Relaxed structures from a DFT study of Bi at the Σ17 (410)[001] symmetric tilt grain boundary in fcc Cu

They can include metastable forms and reference structures, such as a clean host or a free molecule. Learned potentials proposed many of the starting structures, and made any amorphous part.

A periodic cell (BiCu161), relaxed in r2SCAN with the first 27 atoms held:
162
Lattice="5.3635 -7.3714 0 5.3635 7.3714 0 0 0 23.923" pbc="T T T"
Cu 3.576 -4.219 0
Cu 7.151 -4.219 0
Cu 1.788 -2.368 0
Cu 5.363 -2.368 0
Cu 8.939 -2.368 0
Cu 3.576 -0.563 0
Cu 7.151 -0.563 0
Cu 5.363 3.152 0
Cu 5.363 6.808 0
Cu 5.363 -5.794 1.153
Cu 3.576 1.577 1.153
Cu 7.151 1.577 1.153
Cu 1.788 -0.205 1.53
Cu 5.363 -0.205 1.53
Cu 8.939 -0.205 1.53
Cu 3.576 -2.046 1.851
Cu 7.151 -2.046 1.851
Cu 5.363 5.325 1.851
Cu 3.576 -2.046 22.072
Cu 7.151 -2.046 22.072
Cu 5.363 5.325 22.072
Cu 1.788 -0.205 22.393
Cu 5.363 -0.205 22.393
Cu 8.939 -0.205 22.393
Cu 5.363 -5.794 22.77
Cu 3.576 1.577 22.77
Cu 7.151 1.577 22.77
Cu 5.364 -3.661 2.184
Cu 3.575 3.711 2.184
Cu 7.152 3.711 2.183
Cu 1.787 2.008 2.721
Cu 5.363 2.007 2.72
Cu 8.941 2.009 2.72
Cu 5.365 -7.179 3.192
Cu 3.576 0.187 3.194
Cu 7.152 0.187 3.192
Cu 1.79 -1.555 3.599
Cu 5.366 -1.557 3.6
Cu 8.94 -1.555 3.598
Cu 3.578 -3.257 4.01
Cu 7.153 -3.257 4.01
Cu 5.365 4.114 4.008
Cu 5.365 -4.969 4.419
Cu 3.578 2.397 4.412
Cu 7.153 2.398 4.412
Cu 1.791 0.649 4.869
Cu 5.367 0.642 4.868
Cu 8.94 0.651 4.868
Cu 3.58 -1.108 5.33
Cu 7.156 -1.106 5.328
Cu 5.367 6.271 5.32
Cu 3.581 4.536 5.747
Cu 7.156 4.536 5.748
Cu 5.368 -2.834 5.757
Cu 5.369 2.805 6.149
Cu 3.574 -4.554 6.159
Cu 7.163 -4.557 6.159
Cu 5.37 -6.276 6.575
Cu 3.585 1.083 6.577
Cu 7.152 1.085 6.577
Cu 1.792 -0.656 7.022
Cu 5.37 -0.663 7.032
Cu 8.95 -0.653 7.018
Cu 3.569 -2.416 7.493
Cu 7.172 -2.416 7.487
Cu 5.372 4.954 7.462
Cu 5.371 -4.129 7.9
Cu 3.61 3.229 7.899
Cu 7.13 3.229 7.903
Cu 1.808 1.532 8.306
Cu 5.37 1.522 8.323
Cu 8.934 1.535 8.305
Cu 3.578 -0.213 8.717
Cu 7.167 -0.213 8.716
Cu 5.373 7.169 8.708
Cu 8.993 -2.005 9.147
Cu 1.747 -2.01 9.162
Cu 5.376 -2.004 9.169
Cu 3.519 -3.737 9.676
Cu 7.225 -3.736 9.672
Cu 5.366 3.652 9.767
Cu 5.373 -5.374 10.03
Cu 3.61 1.997 10.082
Cu 7.131 2 10.083
Cu 1.783 0.21 10.401
Cu 5.376 0.158 10.401
Cu 8.962 0.217 10.397
Cu 3.458 -1.568 10.76
Cu 7.303 -1.57 10.765
Cu 5.359 5.813 10.799
Cu 7.046 4.186 11.926
Cu 5.372 -6.784 11.959
Bi 5.375 -3.122 11.966
Cu 3.598 0.517 11.957
Cu 7.152 0.518 11.958
Cu 1.909 2.289 11.959
Cu 5.375 2.293 11.96
Cu 8.839 2.289 11.96
Cu 3.704 4.186 12.011
Cu 5.389 5.811 13.123
Cu 3.45 -1.571 13.155
Cu 7.287 -1.567 13.161
Cu 1.787 0.218 13.518
Cu 5.373 0.162 13.517
Cu 8.963 0.211 13.519
Cu 3.614 2.001 13.833
Cu 7.137 1.995 13.837
Cu 5.373 -5.378 13.891
Cu 3.522 -3.739 14.247
Cu 7.224 -3.738 14.244
Cu 5.378 3.65 14.157
Cu 1.755 -2.008 14.771
Cu 5.37 -2.002 14.752
Cu 8.999 -2.01 14.758
Cu 3.578 -0.212 15.204
Cu 7.166 -0.213 15.205
Cu 5.375 7.167 15.21
Cu 1.809 1.533 15.616
Cu 5.371 1.522 15.6
Cu 8.938 1.532 15.617
Cu 5.374 -4.13 16.023
Cu 3.61 3.227 16.016
Cu 7.134 3.226 16.019
Cu 3.573 -2.416 16.433
Cu 7.173 -2.416 16.427
Cu 5.371 4.953 16.457
Cu 1.792 -0.655 16.902
Cu 5.371 -0.664 16.891
Cu 8.951 -0.656 16.898
Cu 5.372 -6.278 17.346
Cu 3.585 1.083 17.345
Cu 7.155 1.084 17.345
Cu 3.577 -4.556 17.765
Cu 7.165 -4.555 17.763
Cu 5.37 2.806 17.772
Cu 5.37 -2.834 18.166
Cu 3.582 4.535 18.171
Cu 7.157 4.535 18.172
Cu 3.581 -1.107 18.594
Cu 7.158 -1.107 18.593
Cu 5.368 6.271 18.601
Cu 1.793 0.65 19.053
Cu 5.367 0.642 19.052
Cu 8.943 0.649 19.052
Cu 5.366 -4.97 19.505
Cu 3.58 2.397 19.509
Cu 7.154 2.397 19.509
Cu 3.579 -3.257 19.913
Cu 7.153 -3.257 19.913
Cu 5.367 4.116 19.914
Cu 1.79 -1.554 20.322
Cu 5.366 -1.557 20.321
Cu 8.941 -1.555 20.321
Cu 5.364 -7.18 20.731
Cu 3.578 0.189 20.73
Cu 7.153 0.189 20.729
Cu 1.789 2.009 21.202
Cu 5.365 2.006 21.201
Cu 8.94 2.009 21.202
Cu 5.364 -3.661 21.741
Cu 3.576 3.71 21.736
Cu 7.152 3.711 21.737

A periodic cell (BiCu162), relaxed in r2SCAN with the first 27 atoms held:
163
Lattice="5.3635 -7.3714 0 5.3635 7.3714 0 0 0 23.923" pbc="T T T"
Cu 3.576 -4.219 0
Cu 7.151 -4.219 0
Cu 1.788 -2.368 0
Cu 5.363 -2.368 0
Cu 8.939 -2.368 0
Cu 3.576 -0.563 0
Cu 7.151 -0.563 0
Cu 5.363 3.152 0
Cu 5.363 6.808 0
Cu 5.363 -5.794 1.153
Cu 3.576 1.577 1.153
Cu 7.151 1.577 1.153
Cu 1.788 -0.205 1.53
Cu 5.363 -0.205 1.53
Cu 8.939 -0.205 1.53
Cu 3.576 -2.046 1.851
Cu 7.151 -2.046 1.851
Cu 5.363 5.325 1.851
Cu 3.576 -2.046 22.072
Cu 7.151 -2.046 22.072
Cu 5.363 5.325 22.072
Cu 1.788 -0.205 22.393
Cu 5.363 -0.205 22.393
Cu 8.939 -0.205 22.393
Cu 5.363 -5.794 22.77
Cu 3.576 1.577 22.77
Cu 7.151 1.577 22.77
Cu 5.362 -3.659 2.167
Cu 3.579 3.712 2.169
Cu 7.151 3.712 2.171
Cu 1.79 2.017 2.697
Cu 5.367 2.012 2.704
Cu 8.935 2.012 2.702
Cu 5.36 -7.186 3.174
Cu 3.581 0.19 3.173
Cu 7.152 0.189 3.178
Cu 1.789 -1.562 3.584
Cu 5.369 -1.559 3.58
Cu 8.94 -1.561 3.582
Cu 3.576 -3.263 3.993
Cu 7.155 -3.264 3.988
Cu 5.366 4.109 3.996
Cu 5.362 -4.979 4.381
Cu 3.584 2.396 4.389
Cu 7.154 2.399 4.394
Cu 1.79 0.649 4.816
Cu 8.938 0.645 4.839
Cu 5.371 0.651 4.84
Cu 3.588 -1.107 5.28
Cu 7.157 -1.107 5.295
Cu 5.361 6.261 5.287
Cu 5.378 -2.848 5.709
Cu 3.572 4.523 5.718
Cu 7.157 4.529 5.729
Cu 3.586 -4.571 6.128
Cu 7.154 -4.582 6.113
Cu 5.371 2.808 6.141
Cu 5.369 -6.301 6.53
Cu 3.58 1.08 6.533
Cu 7.16 1.086 6.55
Cu 1.8 -0.637 6.935
Cu 5.372 -0.663 6.972
Cu 8.94 -0.67 6.981
Cu 3.612 -2.417 7.405
Cu 7.148 -2.432 7.435
Cu 5.352 4.958 7.42
Cu 5.396 -4.171 7.843
Cu 3.538 3.212 7.856
Cu 7.186 3.234 7.88
Cu 1.786 1.494 8.289
Cu 5.362 1.498 8.258
Cu 8.967 1.492 8.266
Cu 3.596 -0.213 8.677
Cu 7.153 -0.242 8.665
Cu 5.367 7.152 8.672
Cu 1.825 -1.913 8.988
Cu 5.367 -1.998 9.102
Cu 8.916 -2.008 9.118
Cu 5.314 3.605 9.526
Cu 3.725 -3.759 9.589
Cu 7.089 -3.75 9.668
Cu 7.183 1.887 9.965
Cu 3.559 1.953 10.023
Cu 5.372 -5.425 10.072
Cu 1.808 0.163 10.412
Cu 5.366 0.203 10.386
Cu 8.944 0.15 10.371
Cu 5.445 5.795 10.717
Cu 3.625 -1.599 10.761
Cu 7.042 -1.562 10.75
Cu 7.198 4.083 10.871
Cu 5.329 -3.221 11.855
Cu 5.322 -6.874 11.961
Cu 3.612 0.541 11.96
Cu 7.187 0.525 11.959
Cu 1.698 2.226 11.963
Cu 5.548 2.324 11.963
Cu 8.888 2.377 11.966
Bi 3.559 4.217 11.971
Cu 3.643 -1.628 13.142
Cu 7.2 4.061 13.059
Cu 7.011 -1.58 13.153
Cu 5.45 5.783 13.199
Cu 8.94 0.138 13.546
Cu 1.811 0.154 13.504
Cu 5.362 0.198 13.533
Cu 5.373 -5.435 13.854
Cu 3.555 1.946 13.9
Cu 7.182 1.872 13.96
Cu 3.727 -3.769 14.345
Cu 7.086 -3.758 14.259
Cu 5.31 3.595 14.397
Cu 5.364 -2.006 14.831
Cu 8.908 -2.018 14.794
Cu 1.831 -1.92 14.928
Cu 3.597 -0.224 15.237
Cu 5.366 7.14 15.245
Cu 7.149 -0.256 15.251
Cu 1.787 1.485 15.635
Cu 5.36 1.49 15.665
Cu 8.967 1.482 15.657
Cu 7.183 3.226 16.039
Cu 5.398 -4.18 16.081
Cu 3.539 3.205 16.071
Cu 3.61 -2.423 16.521
Cu 7.149 -2.439 16.49
Cu 5.349 4.953 16.496
Cu 8.938 -0.68 16.937
Cu 5.371 -0.668 16.954
Cu 1.799 -0.646 16.984
Cu 5.369 -6.309 17.392
Cu 3.58 1.071 17.388
Cu 7.159 1.079 17.368
Cu 3.585 -4.576 17.794
Cu 7.154 -4.59 17.813
Cu 5.371 2.804 17.781
Cu 5.379 -2.854 18.214
Cu 3.571 4.518 18.205
Cu 7.155 4.524 18.19
Cu 3.587 -1.111 18.643
Cu 7.156 -1.112 18.628
Cu 5.36 6.255 18.635
Cu 1.791 0.644 19.104
Cu 5.372 0.647 19.081
Cu 8.937 0.64 19.079
Cu 5.362 -4.984 19.539
Cu 3.583 2.391 19.534
Cu 7.154 2.394 19.526
Cu 3.578 -3.265 19.93
Cu 7.155 -3.266 19.936
Cu 5.364 4.105 19.927
Cu 1.789 -1.565 20.336
Cu 5.368 -1.561 20.341
Cu 8.938 -1.563 20.34
Cu 5.36 -7.186 20.747
Cu 7.153 0.189 20.745
Cu 3.58 0.187 20.75
Cu 1.789 2.014 21.224
Cu 5.367 2.011 21.219
Cu 8.937 2.008 21.217
Cu 7.152 3.711 21.749
Cu 5.362 -3.66 21.752
Cu 3.578 3.71 21.755

A periodic cell (Cu162), relaxed in r2SCAN with the first 27 atoms held:
162
Lattice="5.3635 -7.3714 0 5.3635 7.3714 0 0 0 23.923" pbc="T T T"
Cu 3.576 -4.219 0
Cu 7.151 -4.219 0
Cu 1.788 -2.368 0
Cu 5.363 -2.368 0
Cu 8.939 -2.368 0
Cu 3.576 -0.563 0
Cu 7.151 -0.563 0
Cu 5.363 3.152 0
Cu 5.363 6.808 0
Cu 5.363 -5.794 1.153
Cu 3.576 1.577 1.153
Cu 7.151 1.577 1.153
Cu 1.788 -0.205 1.53
Cu 5.363 -0.205 1.53
Cu 8.939 -0.205 1.53
Cu 3.576 -2.046 1.851
Cu 7.151 -2.046 1.851
Cu 5.363 5.325 1.851
Cu 3.576 -2.046 22.072
Cu 7.151 -2.046 22.072
Cu 5.363 5.325 22.072
Cu 1.788 -0.205 22.393
Cu 5.363 -0.205 22.393
Cu 8.939 -0.205 22.393
Cu 5.363 -5.794 22.77
Cu 3.576 1.577 22.77
Cu 7.151 1.577 22.77
Cu 5.362 -3.66 2.176
Cu 3.578 3.711 2.177
Cu 7.151 3.711 2.18
Cu 1.789 2.013 2.709
Cu 5.367 2.009 2.716
Cu 8.936 2.011 2.714
Cu 5.36 -7.183 3.182
Cu 3.581 0.189 3.184
Cu 7.152 0.192 3.185
Cu 1.79 -1.559 3.595
Cu 5.369 -1.557 3.591
Cu 8.938 -1.558 3.59
Cu 3.577 -3.259 4.005
Cu 7.152 -3.262 3.998
Cu 5.366 4.112 4.006
Cu 5.362 -4.976 4.401
Cu 3.583 2.397 4.403
Cu 7.153 2.403 4.415
Cu 1.79 0.651 4.835
Cu 5.372 0.651 4.862
Cu 8.936 0.651 4.857
Cu 3.59 -1.105 5.305
Cu 7.156 -1.101 5.312
Cu 5.358 6.267 5.302
Cu 5.379 -2.843 5.731
Cu 3.568 4.531 5.732
Cu 7.157 4.539 5.751
Cu 7.156 -4.577 6.135
Cu 3.585 -4.56 6.153
Cu 5.364 2.817 6.159
Cu 5.368 -6.291 6.558
Cu 3.58 1.082 6.558
Cu 7.159 1.095 6.578
Cu 5.379 -0.664 7.011
Cu 8.939 -0.657 7.005
Cu 1.794 -0.628 6.963
Cu 3.616 -2.411 7.447
Cu 5.341 4.973 7.442
Cu 7.155 -2.421 7.461
Cu 5.408 -4.157 7.878
Cu 3.538 3.224 7.883
Cu 7.167 3.252 7.902
Cu 1.792 1.505 8.32
Cu 5.355 1.508 8.284
Cu 8.966 1.512 8.298
Cu 3.599 -0.214 8.707
Cu 7.161 -0.233 8.706
Cu 5.359 7.173 8.719
Cu 1.8 -1.892 9.016
Cu 5.4 -2.01 9.167
Cu 8.918 -1.998 9.153
Cu 3.698 -3.75 9.607
Cu 5.268 3.624 9.57
Cu 7.152 -3.731 9.727
Cu 7.158 1.913 9.983
Cu 5.396 -5.371 10.108
Cu 3.567 1.981 10.064
Cu 1.807 0.169 10.436
Cu 5.372 0.192 10.406
Cu 8.942 0.174 10.417
Cu 3.622 -1.612 10.777
Cu 7.143 -1.587 10.795
Cu 5.356 5.763 10.761
Cu 7.151 4.105 10.88
Cu 5.35 -6.857 11.959
Cu 5.438 -3.188 11.96
Cu 3.615 0.547 11.958
Cu 7.156 0.559 11.96
Cu 1.815 2.327 11.961
Cu 5.421 2.428 11.962
Cu 8.896 2.424 11.961
Cu 3.61 -1.624 13.139
Cu 7.142 -1.594 13.125
Cu 7.147 4.078 13.053
Cu 5.361 5.751 13.154
Cu 1.805 0.168 13.482
Cu 5.367 0.182 13.512
Cu 8.943 0.166 13.501
Cu 5.395 -5.376 13.813
Cu 7.157 1.895 13.946
Cu 3.564 1.974 13.857
Cu 7.15 -3.738 14.194
Cu 3.699 -3.759 14.318
Cu 5.262 3.614 14.356
Cu 5.396 -2.017 14.751
Cu 8.917 -2.006 14.765
Cu 1.797 -1.897 14.903
Cu 3.595 -0.221 15.21
Cu 7.159 -0.243 15.214
Cu 5.358 7.166 15.2
Cu 1.791 1.499 15.603
Cu 5.351 1.499 15.639
Cu 8.968 1.504 15.625
Cu 5.408 -4.163 16.044
Cu 3.535 3.215 16.039
Cu 7.166 3.246 16.018
Cu 3.614 -2.414 16.473
Cu 7.154 -2.428 16.46
Cu 5.339 4.967 16.48
Cu 5.376 -0.67 16.909
Cu 8.938 -0.662 16.916
Cu 1.792 -0.634 16.958
Cu 7.158 1.089 17.341
Cu 5.367 -6.296 17.364
Cu 3.579 1.076 17.364
Cu 3.585 -4.563 17.769
Cu 7.156 -4.582 17.789
Cu 5.363 2.812 17.763
Cu 5.377 -2.847 18.19
Cu 3.567 4.525 18.189
Cu 7.156 4.535 18.171
Cu 3.59 -1.108 18.617
Cu 7.154 -1.104 18.608
Cu 5.357 6.265 18.62
Cu 1.79 0.646 19.087
Cu 5.372 0.646 19.058
Cu 8.936 0.647 19.064
Cu 5.361 -4.979 19.522
Cu 3.582 2.393 19.52
Cu 7.152 2.399 19.507
Cu 3.577 -3.26 19.918
Cu 7.152 -3.262 19.925
Cu 5.366 4.111 19.916
Cu 1.79 -1.56 20.327
Cu 5.368 -1.558 20.331
Cu 8.936 -1.559 20.331
Cu 5.36 -7.184 20.741
Cu 3.582 0.188 20.74
Cu 7.152 0.19 20.737
Cu 1.789 2.012 21.214
Cu 5.367 2.008 21.206
Cu 8.937 2.009 21.208
Cu 5.362 -3.661 21.746
Cu 3.579 3.711 21.744
Cu 7.152 3.711 21.741

A periodic cell (BiCu161), relaxed in r2SCAN with the first 27 atoms held:
162
Lattice="5.3635 -7.3714 0 5.3635 7.3714 0 0 0 23.923" pbc="T T T"
Cu 3.576 -4.219 0
Cu 7.151 -4.219 0
Cu 1.788 -2.368 0
Cu 5.363 -2.368 0
Cu 8.939 -2.368 0
Cu 3.576 -0.563 0
Cu 7.151 -0.563 0
Cu 5.363 3.152 0
Cu 5.363 6.808 0
Cu 5.363 -5.794 1.153
Cu 3.576 1.577 1.153
Cu 7.151 1.577 1.153
Cu 1.788 -0.205 1.53
Cu 5.363 -0.205 1.53
Cu 8.939 -0.205 1.53
Cu 3.576 -2.046 1.851
Cu 7.151 -2.046 1.851
Cu 5.363 5.325 1.851
Cu 3.576 -2.046 22.072
Cu 7.151 -2.046 22.072
Cu 5.363 5.325 22.072
Cu 1.788 -0.205 22.393
Cu 5.363 -0.205 22.393
Cu 8.939 -0.205 22.393
Cu 5.363 -5.794 22.77
Cu 3.576 1.577 22.77
Cu 7.151 1.577 22.77
Cu 5.364 -3.662 2.181
Cu 3.576 3.709 2.181
Cu 7.151 3.71 2.178
Cu 1.789 2.006 2.721
Cu 5.364 2.005 2.718
Cu 8.94 2.006 2.717
Cu 5.366 -7.182 3.192
Cu 3.577 0.189 3.192
Cu 7.151 0.185 3.185
Cu 1.791 -1.554 3.598
Cu 5.363 -1.559 3.591
Cu 8.944 -1.559 3.591
Cu 3.572 -3.259 4.002
Cu 7.155 -3.261 4.003
Cu 5.371 4.112 4.001
Cu 5.361 -4.974 4.412
Cu 3.584 2.397 4.412
Cu 7.154 2.388 4.405
Cu 5.373 0.636 4.864
Cu 8.936 0.637 4.863
Cu 1.791 0.651 4.871
Cu 3.582 -1.107 5.321
Cu 7.158 -1.111 5.31
Cu 5.367 6.265 5.321
Cu 5.361 -2.837 5.732
Cu 3.592 4.535 5.732
Cu 7.156 4.532 5.744
Cu 3.561 -4.568 6.143
Cu 7.157 -4.554 6.147
Cu 5.391 2.802 6.143
Cu 5.35 -6.287 6.566
Cu 3.602 1.083 6.566
Cu 7.158 1.064 6.582
Cu 1.797 -0.66 7.007
Cu 5.377 -0.676 7.032
Cu 8.943 -0.675 7.032
Cu 7.16 -2.395 7.444
Cu 3.579 -2.42 7.472
Cu 5.379 4.95 7.472
Cu 5.322 -4.137 7.859
Cu 3.634 3.234 7.858
Cu 7.161 3.228 7.912
Cu 1.797 1.514 8.255
Cu 5.411 1.515 8.316
Cu 8.909 1.515 8.317
Cu 7.161 -0.253 8.749
Cu 3.6 -0.216 8.696
Cu 5.361 7.153 8.696
Cu 1.8 -2.003 9.126
Cu 5.333 -2.039 9.209
Cu 8.992 -2.04 9.21
Cu 7.161 -3.717 9.463
Cu 3.539 -3.714 9.766
Cu 5.422 3.658 9.764
Cu 5.305 -5.387 9.981
Cu 3.654 1.988 9.983
Cu 7.162 1.977 10.101
Cu 1.8 0.214 10.336
Cu 5.364 0.145 10.427
Cu 8.962 0.141 10.427
Cu 7.164 -1.665 10.784
Cu 3.476 -1.535 10.783
Cu 5.488 5.835 10.784
Cu 5.393 -6.792 11.957
Bi 7.162 -4.618 11.954
Cu 5.044 -2.946 11.99
Cu 7.164 0.468 11.956
Cu 3.568 0.58 11.957
Cu 5.404 2.312 11.958
Cu 8.92 2.311 11.958
Cu 7.164 4.165 11.955
Cu 3.915 4.429 11.988
Cu 7.161 -1.661 13.136
Cu 3.452 -1.529 13.139
Cu 5.505 5.842 13.14
Cu 5.36 0.147 13.49
Cu 8.964 0.143 13.489
Cu 1.797 0.232 13.586
Cu 7.161 1.975 13.815
Cu 5.3 -5.379 13.93
Cu 3.656 1.996 13.928
Cu 3.53 -3.711 14.158
Cu 5.426 3.66 14.158
Cu 7.157 -3.713 14.449
Cu 5.326 -2.034 14.707
Cu 8.992 -2.038 14.707
Cu 1.797 -1.996 14.807
Cu 7.159 -0.25 15.169
Cu 3.597 -0.209 15.224
Cu 5.36 7.161 15.225
Cu 5.409 1.517 15.603
Cu 8.909 1.517 15.604
Cu 1.797 1.523 15.67
Cu 7.158 3.229 16.007
Cu 5.321 -4.136 16.058
Cu 3.633 3.235 16.057
Cu 3.578 -2.418 16.45
Cu 5.376 4.954 16.45
Cu 7.158 -2.394 16.474
Cu 1.796 -0.654 16.918
Cu 5.374 -0.673 16.889
Cu 8.941 -0.672 16.888
Cu 7.157 1.066 17.337
Cu 5.35 -6.285 17.357
Cu 3.603 1.086 17.356
Cu 3.56 -4.567 17.777
Cu 7.157 -4.549 17.776
Cu 5.391 2.804 17.776
Cu 5.359 -2.837 18.188
Cu 3.59 4.535 18.188
Cu 7.156 4.534 18.175
Cu 3.583 -1.103 18.601
Cu 7.155 -1.108 18.61
Cu 5.366 6.27 18.601
Cu 5.374 0.639 19.057
Cu 8.936 0.638 19.057
Cu 1.791 0.653 19.052
Cu 5.361 -4.974 19.51
Cu 3.583 2.397 19.509
Cu 7.155 2.389 19.516
Cu 3.572 -3.257 19.92
Cu 7.153 -3.258 19.921
Cu 5.372 4.113 19.919
Cu 1.789 -1.552 20.322
Cu 5.363 -1.557 20.329
Cu 8.944 -1.557 20.329
Cu 5.364 -7.181 20.731
Cu 3.577 0.191 20.732
Cu 7.153 0.186 20.738
Cu 1.788 2.006 21.202
Cu 5.364 2.006 21.203
Cu 8.941 2.006 21.204
Cu 5.363 -3.662 21.74
Cu 3.577 3.709 21.74
Cu 7.152 3.711 21.742

A periodic cell (BiCu161), relaxed in r2SCAN with the first 27 atoms held:
162
Lattice="5.3635 -7.3714 0 5.3635 7.3714 0 0 0 23.923" pbc="T T T"
Cu 3.576 -4.219 0
Cu 7.151 -4.219 0
Cu 1.788 -2.368 0
Cu 5.363 -2.368 0
Cu 8.939 -2.368 0
Cu 3.576 -0.563 0
Cu 7.151 -0.563 0
Cu 5.363 3.152 0
Cu 5.363 6.808 0
Cu 5.363 -5.794 1.153
Cu 3.576 1.577 1.153
Cu 7.151 1.577 1.153
Cu 1.788 -0.205 1.53
Cu 5.363 -0.205 1.53
Cu 8.939 -0.205 1.53
Cu 3.576 -2.046 1.851
Cu 7.151 -2.046 1.851
Cu 5.363 5.325 1.851
Cu 3.576 -2.046 22.072
Cu 7.151 -2.046 22.072
Cu 5.363 5.325 22.072
Cu 1.788 -0.205 22.393
Cu 5.363 -0.205 22.393
Cu 8.939 -0.205 22.393
Cu 5.363 -5.794 22.77
Cu 3.576 1.577 22.77
Cu 7.151 1.577 22.77
Cu 5.368 -3.664 2.179
Cu 3.573 3.708 2.179
Cu 7.15 3.708 2.176
Cu 1.789 2.003 2.72
Cu 5.359 2.003 2.71
Cu 8.944 2.004 2.709
Cu 5.367 -7.188 3.187
Cu 3.574 0.184 3.187
Cu 7.154 0.178 3.18
Cu 1.789 -1.565 3.589
Cu 5.364 -1.566 3.592
Cu 8.944 -1.565 3.592
Cu 3.577 -3.27 3.994
Cu 7.154 -3.266 4.011
Cu 5.366 4.101 3.994
Cu 5.368 -4.984 4.41
Cu 3.576 2.387 4.411
Cu 7.155 2.378 4.388
Cu 5.367 0.631 4.847
Cu 8.943 0.632 4.848
Cu 1.79 0.631 4.865
Cu 3.574 -1.125 5.309
Cu 7.157 -1.114 5.306
Cu 5.375 6.247 5.309
Cu 5.354 -2.849 5.737
Cu 3.596 4.521 5.737
Cu 7.157 4.507 5.727
Cu 3.566 -4.585 6.129
Cu 5.385 2.784 6.127
Cu 7.157 -4.58 6.152
Cu 5.365 -6.318 6.558
Cu 3.587 1.054 6.557
Cu 7.156 1.07 6.558
Cu 1.796 -0.706 7.021
Cu 5.36 -0.669 7
Cu 8.956 -0.668 6.999
Cu 7.16 -2.426 7.421
Cu 3.546 -2.447 7.466
Cu 5.409 4.924 7.464
Cu 3.628 3.192 7.85
Cu 5.327 -4.179 7.852
Cu 7.157 3.211 7.904
Cu 1.797 1.431 8.265
Cu 5.375 1.514 8.299
Cu 8.942 1.514 8.298
Cu 3.578 -0.245 8.726
Cu 7.16 -0.204 8.685
Cu 5.381 7.126 8.724
Cu 5.314 -2.029 9.075
Cu 9.009 -2.028 9.075
Cu 1.798 -2.044 9.238
Cu 7.16 -3.894 9.451
Cu 3.582 -3.747 9.733
Cu 5.375 3.625 9.738
Cu 5.369 -5.378 10.064
Cu 3.589 1.994 10.064
Cu 7.162 2.013 10.088
Cu 1.798 0.171 10.43
Cu 5.356 0.228 10.386
Cu 8.969 0.229 10.385
Cu 3.631 -1.611 10.819
Cu 5.332 5.761 10.819
Bi 7.161 -1.882 10.966
Cu 1.796 2.376 11.936
Cu 7.162 4.206 11.852
Cu 5.37 -6.806 11.966
Cu 3.59 0.565 11.964
Cu 7.163 0.575 11.993
Cu 5.403 2.334 11.967
Cu 8.924 2.336 11.966
Cu 5.205 -3.247 12.411
Cu 3.758 4.122 12.4
Cu 3.488 -1.557 13.147
Cu 5.472 5.813 13.146
Cu 7.16 -1.501 13.41
Cu 1.797 0.252 13.521
Cu 5.35 0.21 13.553
Cu 8.971 0.208 13.554
Cu 5.355 -5.346 13.858
Cu 3.602 2.026 13.856
Cu 7.16 1.993 13.873
Cu 3.52 -3.718 14.219
Cu 7.161 -3.738 14.216
Cu 5.434 3.652 14.216
Cu 1.796 -1.978 14.805
Cu 5.286 -2.005 14.773
Cu 9.035 -2.007 14.77
Cu 3.563 -0.187 15.22
Cu 5.392 7.185 15.219
Cu 7.159 -0.135 15.297
Cu 1.797 1.552 15.625
Cu 5.358 1.551 15.638
Cu 8.959 1.552 15.638
Cu 5.366 -4.122 16.028
Cu 3.589 3.248 16.026
Cu 7.157 3.234 16.037
Cu 7.16 -2.391 16.403
Cu 3.564 -2.409 16.475
Cu 5.388 4.961 16.474
Cu 1.793 -0.639 16.928
Cu 5.352 -0.647 16.91
Cu 8.963 -0.646 16.909
Cu 5.376 -6.267 17.361
Cu 3.574 1.103 17.362
Cu 7.155 1.112 17.39
Cu 3.586 -4.547 17.786
Cu 7.157 -4.535 17.766
Cu 5.363 2.824 17.786
Cu 5.374 -2.822 18.171
Cu 3.573 4.549 18.171
Cu 7.156 4.538 18.194
Cu 3.578 -1.094 18.614
Cu 7.155 -1.097 18.59
Cu 5.369 6.277 18.612
Cu 1.791 0.663 19.07
Cu 5.361 0.656 19.067
Cu 8.948 0.655 19.066
Cu 5.37 -4.961 19.518
Cu 3.573 2.411 19.519
Cu 7.154 2.41 19.527
Cu 3.585 -3.249 19.922
Cu 7.152 -3.249 19.919
Cu 5.359 4.123 19.922
Cu 1.79 -1.551 20.329
Cu 5.368 -1.55 20.325
Cu 8.937 -1.551 20.324
Cu 5.365 -7.177 20.738
Cu 3.576 0.195 20.739
Cu 7.153 0.193 20.731
Cu 1.788 2.018 21.214
Cu 5.363 2.015 21.209
Cu 8.941 2.015 21.209
Cu 5.365 -3.657 21.746
Cu 3.575 3.714 21.746
Cu 7.152 3.714 21.744
